Relaxed structures: In0.25Ga0.75As0.75Sb0.25/AlAs0.3125Sb0.6875 on InP(001)

Each layer is strained to the substrate's lattice, and an alloy is one quasirandom cell.

A superlattice of the two layers (Al24As26Ga20In4Sb22), relaxed in r2SCAN:
96
Lattice="8.3226 0 0 0 8.3226 0 0 0 35.956" pbc="T T T"
Ga 4.256 8.221 0.627
Ga 0.015 4.184 0.65
Ga 4.129 4.26 0.67
Ga 8.235 8.306 0.673
As 6.226 4.195 2.013
As 2.081 4.204 2.095
Sb 2.126 8.289 2.121
As 6.201 8.287 2.108
Ga 6.15 2.124 3.405
Ga 2.181 2.185 3.52
Ga 6.18 6.193 3.503
Ga 2.15 6.143 3.631
Sb 8.291 2.057 4.926
As 4.199 2.205 4.927
As 4.201 6.101 5.014
Sb 8.285 6.28 5.079
In 4.238 0.026 6.42
Ga 4.196 4.107 6.533
Ga 8.209 0.067 6.601
In 0.004 4.105 6.751
Sb 2.018 0.084 8.092
As 6.276 0.106 8.095
As 2.236 4.058 8.112
As 6.109 4.059 8.102
Ga 6.22 2.103 9.578
In 6.229 6.23 9.565
Ga 2.11 2.158 9.676
In 2.099 6.15 9.689
As 4.201 2.097 11.033
As 8.289 2.136 11.03
As 4.208 6.224 11.205
As 8.28 6.195 11.205
Ga 4.241 0.043 12.419
Ga 8.227 0.041 12.443
Ga 4.2 4.119 12.514
Ga 8.283 4.123 12.579
Sb 2.102 0.031 13.895
As 6.202 0.029 13.89
As 2.122 4.129 13.9
As 6.2 4.13 13.981
Ga 2.187 6.148 15.324
Ga 6.139 6.271 15.296
Ga 6.148 2.047 15.36
Ga 2.172 2.174 15.399
Sb 0.003 6.259 16.771
As 4.16 6.255 16.816
As 4.161 2.067 16.859
Sb 8.32 2.067 16.867
Al 4.181 4.17 18.19
Al 4.074 8.314 18.289
Al 8.292 4.202 18.359
Al 0.109 8.283 18.444
Sb 2.115 4.185 19.838
Sb 6.198 4.194 19.896
As 2.121 8.288 19.865
Sb 6.222 8.294 19.894
Al 2.018 1.986 21.303
Al 6.338 2.094 21.448
Al 2.104 6.323 21.405
Al 6.222 6.234 21.548
As 0.06 2.089 22.837
As 0.045 6.239 22.842
Sb 4.13 2.087 22.882
As 4.118 6.232 22.888
Al 0.02 0 24.206
Al 0.106 4.17 24.281
Al 4.154 8.217 24.325
Al 4.049 4.26 24.394
As 2.05 4.183 25.84
Sb 6.264 4.178 25.863
Sb 2.054 8.315 25.868
Sb 6.276 8.309 25.85
Al 2.075 2.197 27.333
Al 2.062 6.138 27.353
Al 6.24 2.066 27.462
Al 6.256 6.26 27.487
Sb 0.044 2.071 29.019
Sb 4.11 2.074 29.021
Sb 4.111 6.249 29.027
Sb 0.048 6.254 29.022
Al 0.012 4.174 30.584
Al 4.144 4.157 30.623
Al 4.019 0.003 30.688
Al 0.127 8.309 30.663
Sb 2.053 4.172 32.225
Sb 6.264 4.183 32.173
As 2.052 8.3 32.217
Sb 6.253 8.307 32.152
Al 1.959 1.97 33.688
Al 6.369 2.086 33.731
Al 6.251 6.242 33.805
Al 2.061 6.337 33.761
Sb 4.158 2.078 35.15
As 4.155 6.244 35.135
As 0.005 2.061 35.221
As 8.319 6.265 35.189
